Relaxed structures from a DFT study of Ru on Al's site at the 1/2⟨110⟩ 60° dislocation in Al (Fm-3m)

They can include metastable forms and reference structures, such as a clean host or a free molecule. Learned potentials proposed many of the starting structures, and made any amorphous part.

The defect in the dipole's cell (Al629Ru), relaxed in PBEsol with the first 423 atoms held:
630
Lattice="43.3893 0 -0.7098 1.2841 27.7781 0.7352 0 0 8.5178" pbc="T T T"
Al 20.826 1.059 -0.305
Al 42.283 10.453 -0.291
Al 39.009 12.646 -0.262
Al 27.617 3.15 -0.191
Al 22.583 3.271 -0.233
Al 24.313 5.518 -0.17
Al 40.767 8.048 -0.192
Al 37.442 10.248 -0.186
Al 36.067 0.99 -0.058
Al 32.639 3.179 -0.118
Al 37.671 3.33 -0.068
Al 29.294 5.449 -0.14
Al 34.268 5.519 -0.109
Al 39.254 5.678 -0.104
Al 26.018 7.792 -0.125
Al 30.944 7.769 -0.119
Al 21.109 7.94 -0.125
Al 35.867 7.873 -0.133
Al 41.154 1.187 -0.003
Al 42.734 3.523 -0.03
Al 2.209 8.272 0.344
Al 3.698 10.674 0.251
Al 0.896 5.864 0.652
Al 2.873 1.386 0.794
Al 4.491 3.717 0.83
Al 44.328 24.488 0.819
Al 40.845 26.63 0.753
Al 41.233 19.77 0.943
Al 42.745 22.14 0.854
Al 8.019 1.49 0.991
Al 42.991 15.171 1.014
Al 18.273 1.177 1.109
Al 13.153 1.408 1.09
Al 9.747 3.768 1.118
Al 6.125 5.994 1.135
Al 41.42 12.756 1.096
Al 25.104 3.194 1.203
Al 20.053 3.373 1.179
Al 14.944 3.61 1.175
Al 21.814 5.596 1.242
Al 43.195 8.152 1.166
Al 39.868 10.345 1.187
Al 30.129 3.143 1.265
Al 35.153 3.246 1.332
Al 26.805 5.466 1.262
Al 31.78 5.468 1.298
Al 36.758 5.592 1.316
Al 16.768 5.804 1.251
Al 41.759 5.77 1.322
Al 11.492 6.012 1.274
Al 28.48 7.762 1.299
Al 33.406 7.808 1.298
Al 23.559 7.853 1.292
Al 18.676 8.045 1.302
Al 38.322 7.954 1.264
Al 13.914 8.303 1.338
Al 38.609 1.086 1.392
Al 40.196 3.424 1.367
Al 9.278 8.399 1.398
Al 20.391 10.314 1.353
Al 15.6 10.571 1.396
Al 17.28 12.84 1.433
Al 10.841 10.766 1.463
Al 12.485 13.056 1.479
Al 14.131 15.335 1.505
Al 9.285 15.421 1.545
Al 15.8 17.611 1.541
Al 2.543 26.828 1.519
Al 4.59 8.361 1.597
Al 6.091 10.733 1.584
Al 7.673 13.087 1.55
Al 4.438 15.35 1.617
Al 1.169 17.57 1.647
Al 6.042 17.709 1.586
Al 10.927 17.733 1.557
Al 2.744 19.945 1.594
Al 17.502 19.881 1.586
Al 12.593 20.028 1.586
Al 7.667 20.05 1.58
Al 4.342 22.299 1.57
Al 14.298 22.302 1.631
Al 9.317 22.37 1.6
Al 5.97 24.639 1.578
Al 7.621 26.969 1.622
Al 2.851 12.971 1.67
Al 16.026 24.549 1.694
Al 10.992 24.67 1.651
Al 12.698 26.944 1.728
Al 1.298 10.569 1.763
Al 17.784 26.762 1.766
Al 1.9 3.621 2.147
Al 38.295 26.529 2.14
Al 0.314 1.288 2.159
Al 3.465 5.945 2.217
Al 41.802 24.394 2.223
Al 43.389 26.731 2.198
Al 5.437 1.463 2.298
Al 43.678 19.864 2.326
Al 7.12 3.751 2.441
Al 43.83 12.869 2.449
Al 42.132 17.473 2.403
Al 20.826 1.059 2.534
Al 15.714 1.298 2.523
Al 10.59 1.477 2.476
Al 42.283 10.453 2.548
Al 40.58 15.061 2.495
Al 27.617 3.15 2.649
Al 22.583 3.271 2.606
Al 17.508 3.488 2.596
Al 12.357 3.721 2.583
Al 40.767 8.048 2.648
Al 39.009 12.646 2.577
Al 32.639 3.179 2.722
Al 29.294 5.449 2.7
Al 24.312 5.518 2.669
Al 34.268 5.519 2.73
Al 19.304 5.694 2.663
Al 39.254 5.678 2.736
Al 14.176 5.92 2.684
Al 8.78 6.023 2.666
Al 26.018 7.792 2.714
Al 30.943 7.769 2.72
Al 21.109 7.94 2.714
Al 35.867 7.873 2.706
Al 16.274 8.166 2.736
Al 37.442 10.248 2.653
Al 36.067 0.99 2.781
Al 41.154 1.187 2.837
Al 37.671 3.33 2.771
Al 42.734 3.523 2.809
Al 11.592 8.408 2.785
Al 17.988 10.436 2.791
Al 13.221 10.698 2.846
Al 19.672 12.708 2.832
Al 6.946 8.365 2.88
Al 8.466 10.761 2.934
Al 14.886 12.964 2.875
Al 10.078 13.096 2.929
Al 16.541 15.235 2.907
Al 11.711 15.399 2.942
Al 5.264 13.044 3.023
Al 6.861 15.402 2.995
Al 3.602 17.651 3.031
Al 8.484 17.739 2.988
Al 13.367 17.689 2.969
Al 5.204 20.01 3.003
Al 15.051 19.967 3.008
Al 10.131 20.057 3.002
Al 1.852 22.226 2.984
Al 6.83 22.35 3.002
Al 11.806 22.353 3.037
Al 3.457 24.572 2.968
Al 8.481 24.676 3.034
Al 5.082 26.911 2.983
Al 3.698 10.674 3.091
Al 2.017 15.271 3.087
Al 16.796 22.224 3.058
Al 18.557 24.448 3.121
Al 13.506 24.626 3.097
Al 10.161 26.978 3.105
Al 2.209 8.272 3.184
Al 20.337 26.644 3.191
Al 15.237 26.868 3.173
Al 0.896 5.864 3.491
Al 2.873 1.386 3.633
Al 40.845 26.63 3.592
Al 4.491 3.717 3.669
Al 42.745 22.14 3.694
Al 44.328 24.488 3.658
Al 8.019 1.49 3.83
Al 41.233 19.77 3.782
Al 18.273 1.177 3.948
Al 13.153 1.408 3.929
Al 41.42 12.756 3.935
Al 42.991 15.171 3.853
Al 25.104 3.194 4.042
Al 20.053 3.373 4.018
Al 14.944 3.61 4.014
Al 9.747 3.768 3.958
Al 6.125 5.994 3.974
Al 43.195 8.152 4.005
Al 39.868 10.345 4.027
Al 30.129 3.143 4.105
Al 26.805 5.466 4.102
Al 31.78 5.468 4.137
Al 21.814 5.596 4.082
Al 16.768 5.804 4.09
Al 11.492 6.012 4.114
Al 28.48 7.762 4.138
Al 33.406 7.808 4.137
Al 23.559 7.853 4.131
Al 18.676 8.045 4.142
Al 38.322 7.954 4.104
Al 38.609 1.086 4.231
Al 35.153 3.246 4.171
Al 40.196 3.424 4.206
Al 36.758 5.592 4.155
Al 41.759 5.77 4.161
Al 13.914 8.303 4.177
Al 9.278 8.399 4.238
Al 20.391 10.314 4.192
Al 15.6 10.571 4.235
Al 10.841 10.766 4.302
Al 17.28 12.84 4.272
Al 12.485 13.056 4.318
Al 14.131 15.335 4.344
Al 4.59 8.361 4.436
Al 6.091 10.733 4.423
Al 7.673 13.087 4.389
Al 9.285 15.421 4.384
Al 15.8 17.611 4.38
Al 6.042 17.709 4.425
Al 10.927 17.733 4.397
Al 2.744 19.945 4.433
Al 17.502 19.881 4.426
Al 12.593 20.028 4.425
Al 7.667 20.05 4.419
Al 4.342 22.299 4.409
Al 9.317 22.37 4.44
Al 5.97 24.639 4.417
Al 2.543 26.828 4.358
Al 2.851 12.971 4.509
Al 4.438 15.35 4.456
Al 1.169 17.57 4.487
Al 14.298 22.302 4.47
Al 16.026 24.549 4.533
Al 10.992 24.67 4.49
Al 7.621 26.969 4.461
Al 1.298 10.569 4.602
Al 17.784 26.762 4.605
Al 12.698 26.944 4.567
Al 0.314 1.288 4.998
Al 1.9 3.621 4.986
Al 38.295 26.529 4.98
Al 43.389 26.731 5.037
Al 5.437 1.463 5.137
Al 3.465 5.945 5.056
Al 41.802 24.394 5.062
Al 42.132 17.473 5.243
Al 43.678 19.864 5.165
Al 10.59 1.477 5.316
Al 7.12 3.751 5.281
Al 43.83 12.869 5.289
Al 40.58 15.061 5.334
Al 20.826 1.059 5.374
Al 15.714 1.298 5.362
Al 22.583 3.271 5.445
Al 17.508 3.488 5.436
Al 12.357 3.721 5.422
Al 42.283 10.453 5.387
Al 39.009 12.646 5.417
Al 27.617 3.15 5.488
Al 29.294 5.449 5.539
Al 24.312 5.518 5.508
Al 19.304 5.694 5.502
Al 14.176 5.92 5.523
Al 8.78 6.023 5.506
Al 35.867 7.873 5.545
Al 40.767 8.048 5.487
Al 37.442 10.248 5.493
Al 36.067 0.99 5.62
Al 32.639 3.179 5.561
Al 37.671 3.33 5.61
Al 42.734 3.523 5.648
Al 34.268 5.519 5.57
Al 39.254 5.678 5.575
Al 26.018 7.792 5.553
Al 30.944 7.769 5.56
Al 21.109 7.94 5.553
Al 16.274 8.166 5.576
Al 11.592 8.408 5.624
Al 17.988 10.436 5.63
Al 41.154 1.187 5.676
Al 6.946 8.365 5.72
Al 13.221 10.698 5.685
Al 19.672 12.708 5.671
Al 14.886 12.964 5.714
Al 16.541 15.235 5.746
Al 8.466 10.761 5.773
Al 10.078 13.096 5.768
Al 6.861 15.402 5.835
Al 11.711 15.399 5.781
Al 8.484 17.739 5.827
Al 13.367 17.689 5.809
Al 5.204 20.01 5.842
Al 15.051 19.967 5.847
Al 10.131 20.057 5.841
Al 1.852 22.226 5.823
Al 6.83 22.35 5.841
Al 3.457 24.572 5.807
Al 5.082 26.911 5.823
Al 3.698 10.674 5.93
Al 5.264 13.044 5.863
Al 2.017 15.271 5.926
Al 3.602 17.651 5.871
Al 16.796 22.224 5.897
Al 11.806 22.353 5.877
Al 13.506 24.626 5.936
Al 8.481 24.676 5.873
Al 10.161 26.978 5.945
Al 2.209 8.272 6.023
Al 18.557 24.448 5.96
Al 20.337 26.644 6.031
Al 15.237 26.868 6.012
Al 0.896 5.864 6.33
Al 40.845 26.63 6.432
Al 2.873 1.386 6.472
Al 4.491 3.717 6.508
Al 42.745 22.14 6.533
Al 44.328 24.488 6.497
Al 41.233 19.77 6.622
Al 8.019 1.49 6.669
Al 42.991 15.171 6.692
Al 18.273 1.177 6.787
Al 13.153 1.408 6.769
Al 9.747 3.768 6.797
Al 6.125 5.994 6.814
Al 43.195 8.152 6.845
Al 41.42 12.756 6.775
Al 30.129 3.143 6.944
Al 25.104 3.194 6.882
Al 20.053 3.373 6.858
Al 14.944 3.61 6.853
Al 26.805 5.466 6.941
Al 21.814 5.596 6.921
Al 16.768 5.804 6.929
Al 38.322 7.954 6.943
Al 39.868 10.345 6.866
Al 35.153 3.246 7.01
Al 40.196 3.424 7.046
Al 31.78 5.468 6.976
Al 36.758 5.592 6.995
Al 41.759 5.77 7
Al 11.493 6.012 6.953
Al 28.48 7.762 6.977
Al 33.406 7.808 6.976
Al 23.559 7.853 6.971
Al 18.676 8.045 6.981
Al 13.914 8.303 7.016
Al 20.391 10.314 7.032
Al 38.609 1.086 7.071
Al 9.278 8.399 7.077
Al 15.6 10.571 7.074
Al 10.841 10.766 7.142
Al 17.28 12.84 7.112
Al 7.673 13.087 7.228
Al 12.485 13.056 7.157
Al 14.131 15.335 7.183
Al 9.285 15.421 7.223
Al 15.8 17.611 7.219
Al 10.927 17.733 7.236
Al 4.342 22.299 7.248
Al 2.543 26.828 7.197
Al 4.59 8.361 7.275
Al 6.091 10.733 7.262
Al 2.851 12.971 7.348
Al 4.438 15.35 7.295
Al 1.169 17.57 7.326
Al 6.042 17.709 7.265
Al 2.744 19.945 7.273
Al 17.502 19.881 7.265
Al 12.593 20.028 7.264
Al 7.667 20.05 7.258
Al 14.298 22.302 7.31
Al 9.317 22.37 7.279
Al 5.97 24.639 7.256
Al 10.992 24.67 7.33
Al 7.621 26.969 7.301
Al 1.298 10.569 7.442
Al 16.026 24.549 7.372
Al 17.784 26.762 7.445
Al 12.698 26.944 7.406
Al 0.314 1.288 7.838
Al 1.9 3.621 7.826
Al 38.295 26.529 7.819
Al 3.465 5.945 7.895
Al 41.802 24.394 7.901
Al 43.389 26.731 7.876
Al 5.437 1.463 7.977
Al 43.678 19.864 8.005
Al 7.12 3.751 8.12
Al 43.83 12.869 8.128
Al 42.132 17.473 8.082
Al 15.714 1.298 8.202
Al 10.59 1.477 8.155
Al 40.58 15.061 8.174
Al 17.508 3.488 8.275
Al 12.357 3.721 8.262
Al 19.304 5.694 8.341
Al 8.78 6.023 8.345
Al 14.176 5.92 8.362
Al 16.274 8.166 8.415
Al 11.592 8.408 8.464
Al 17.988 10.436 8.47
Al 13.221 10.698 8.524
Al 19.672 12.708 8.511
Al 6.946 8.365 8.559
Al 8.466 10.761 8.613
Al 14.886 12.964 8.553
Al 10.078 13.096 8.607
Al 16.541 15.235 8.586
Al 11.711 15.399 8.621
Al 13.367 17.689 8.648
Al 3.457 24.572 8.647
Al 5.264 13.044 8.702
Al 6.861 15.402 8.674
Al 3.602 17.651 8.71
Al 8.484 17.739 8.667
Al 5.204 20.01 8.681
Al 15.051 19.967 8.687
Al 10.131 20.057 8.68
Al 1.852 22.226 8.663
Al 16.796 22.224 8.737
Al 6.83 22.35 8.681
Al 11.806 22.353 8.716
Al 8.481 24.676 8.713
Al 5.082 26.911 8.662
Al 2.017 15.271 8.766
Al 18.557 24.448 8.8
Al 13.506 24.626 8.776
Al 10.161 26.978 8.784
Al 20.337 26.644 8.87
Al 15.237 26.868 8.852
Al 25.915 0.874 -0.27
Al 30.974 0.825 -0.161
Al 34.18 12.459 -0.154
Al 27.685 10.089 -0.097
Al 32.571 10.1 -0.124
Al 22.813 10.22 -0.079
Al 29.331 12.417 -0.083
Al 30.963 14.736 -0.086
Al 24.49 12.511 -0.042
Al 26.148 14.794 -0.017
Al 26.844 21.871 0.187
Al 32.541 21.837 0.262
Al 28.78 23.961 0.32
Al 23.61 24.247 0.283
Al 30.551 26.274 0.447
Al 25.435 26.437 0.359
Al 34.112 24.09 0.666
Al 35.724 26.43 0.678
Al 37.71 21.956 0.826
Al 39.258 24.296 0.785
Al 39.721 17.367 1.043
Al 23.372 0.963 1.123
Al 38.18 14.949 1.143
Al 36.4 19.551 1.12
Al 28.447 0.832 1.186
Al 36.598 12.541 1.215
Al 34.95 17.124 1.213
Al 33.508 0.893 1.321
Al 25.245 10.143 1.331
Al 30.125 10.077 1.31
Al 35.009 10.164 1.27
Al 31.754 12.406 1.304
Al 33.378 14.751 1.278
Al 30.19 17.066 1.334
Al 31.668 19.466 1.348
Al 26.911 12.433 1.357
Al 22.078 12.605 1.394
Al 28.555 14.763 1.367
Al 23.745 14.896 1.426
Al 27.198 19.476 1.447
Al 18.947 15.116 1.47
Al 25.458 17.19 1.456
Al 20.647 17.394 1.509
Al 29.581 21.602 1.508
Al 22.388 19.668 1.56
Al 24.315 21.939 1.628
Al 19.291 22.121 1.639
Al 26.177 24.139 1.717
Al 21.08 24.338 1.704
Al 31.369 23.97 1.779
Al 28.006 26.326 1.812
Al 22.879 26.539 1.776
Al 33.12 26.307 2.007
Al 35.126 21.859 2.138
Al 36.689 24.193 2.167
Al 40.242 22.051 2.273
Al 38.807 19.669 2.427
Al 37.323 17.252 2.545
Al 25.918 0.872 2.569
Al 35.776 14.838 2.632
Al 30.977 0.83 2.677
Al 27.682 10.088 2.744
Al 32.569 10.107 2.715
Al 34.175 12.461 2.688
Al 30.96 14.712 2.743
Al 32.527 17.083 2.703
Al 34.009 19.44 2.691
Al 22.812 10.217 2.76
Al 29.329 12.395 2.751
Al 24.486 12.501 2.794
Al 26.136 14.775 2.821
Al 29.418 19.27 2.82
Al 21.346 14.998 2.87
Al 27.786 17.027 2.857
Al 23.048 17.285 2.906
Al 18.231 17.51 2.948
Al 24.797 19.571 2.951
Al 19.957 19.774 2.998
Al 26.972 21.81 3.003
Al 32.375 21.768 3.071
Al 21.8 22.018 3.053
Al 23.624 24.236 3.124
Al 28.797 23.998 3.163
Al 25.44 26.435 3.203
Al 30.556 26.294 3.284
Al 34.065 24.053 3.5
Al 35.708 26.416 3.517
Al 39.258 24.297 3.624
Al 37.71 21.957 3.663
Al 39.724 17.366 3.884
Al 28.446 0.827 4.027
Al 23.37 0.965 3.962
Al 38.177 14.948 3.98
Al 34.919 17.137 4.046
Al 36.394 19.549 3.956
Al 35.009 10.163 4.108
Al 31.754 12.413 4.144
Al 36.597 12.542 4.052
Al 33.362 14.773 4.114
Al 33.512 0.892 4.16
Al 25.243 10.136 4.171
Al 30.126 10.082 4.153
Al 26.905 12.425 4.197
Al 22.076 12.601 4.234
Al 28.551 14.704 4.215
Al 30.169 17.021 4.216
Al 23.742 14.888 4.27
Al 18.95 15.118 4.31
Al 25.42 17.166 4.3
Al 27.152 19.426 4.338
Al 31.663 19.423 4.258
Al 20.651 17.397 4.352
Al 22.397 19.669 4.402
Al 29.663 21.659 4.4
Al 24.353 21.925 4.458
Al 19.289 22.122 4.478
Al 26.204 24.121 4.544
Al 21.083 24.336 4.543
Al 31.381 23.989 4.619
Al 22.883 26.539 4.614
Al 28.009 26.321 4.657
Al 33.127 26.304 4.846
Al 35.134 21.862 4.98
Al 36.689 24.195 5.006
Al 40.24 22.048 5.111
Al 38.805 19.665 5.264
Al 25.917 0.872 5.411
Al 37.321 17.249 5.375
Al 30.977 0.827 5.517
Al 34.177 12.46 5.521
Al 35.772 14.839 5.47
Al 34.018 19.443 5.535
Al 27.683 10.086 5.583
Al 32.567 10.105 5.554
Al 22.812 10.218 5.6
Al 29.33 12.39 5.6
Al 24.485 12.502 5.638
Al 30.963 14.708 5.595
Al 32.52 17.087 5.579
Al 26.137 14.774 5.665
Al 21.347 14.998 5.711
Al 27.791 17.028 5.664
Al 23.052 17.288 5.754
Al 18.229 17.51 5.789
Al 29.402 19.306 5.778
Al 24.8 19.574 5.813
Al 19.957 19.774 5.837
Al 26.947 21.818 5.848
Al 32.372 21.775 5.921
Al 21.803 22.018 5.887
Al 28.8 23.978 6.008
Al 23.619 24.242 5.957
Al 25.44 26.437 6.035
Al 30.558 26.284 6.129
Al 34.052 24.04 6.348
Al 35.706 26.414 6.355
Al 37.718 21.956 6.496
Al 39.263 24.296 6.463
Al 39.721 17.368 6.721
Al 23.372 0.963 6.801
Al 38.179 14.949 6.82
Al 36.406 19.544 6.792
Al 28.448 0.828 6.868
Al 35.01 10.163 6.947
Al 36.598 12.541 6.892
Al 34.943 17.128 6.88
Al 33.506 0.889 6.998
Al 25.247 10.141 7.011
Al 30.125 10.075 6.993
Al 26.912 12.43 7.04
Al 31.754 12.401 6.988
Al 33.375 14.75 6.953
Al 22.079 12.605 7.074
Al 28.556 14.755 7.059
Al 23.748 14.897 7.111
Al 18.947 15.116 7.148
Al 30.184 17.071 7.098
Al 25.463 17.192 7.14
Al 20.647 17.395 7.193
Al 27.19 19.506 7.241
Al 31.663 19.463 7.157
Al 22.391 19.668 7.243
Al 29.58 21.602 7.301
Al 24.312 21.943 7.295
Al 19.291 22.121 7.317
Al 26.172 24.147 7.375
Al 21.079 24.339 7.381
Al 31.349 23.949 7.469
Al 28.012 26.316 7.496
Al 22.878 26.541 7.452
Al 33.116 26.298 7.68
Al 35.191 21.861 7.813
Al 36.699 24.201 7.842
Al 40.241 22.051 7.952
Al 38.808 19.669 8.104
Al 37.325 17.249 8.22
Al 35.784 14.834 8.31
Al 32.594 17.035 8.391
Al 34.033 19.432 8.371
Al 21.347 15.002 8.549
Al 27.832 17.131 8.52
Ru 29.447 19.244 8.541
Al 23.067 17.291 8.588
Al 18.227 17.509 8.627
Al 24.804 19.589 8.642
Al 19.953 19.774 8.677
Al 21.796 22.022 8.73
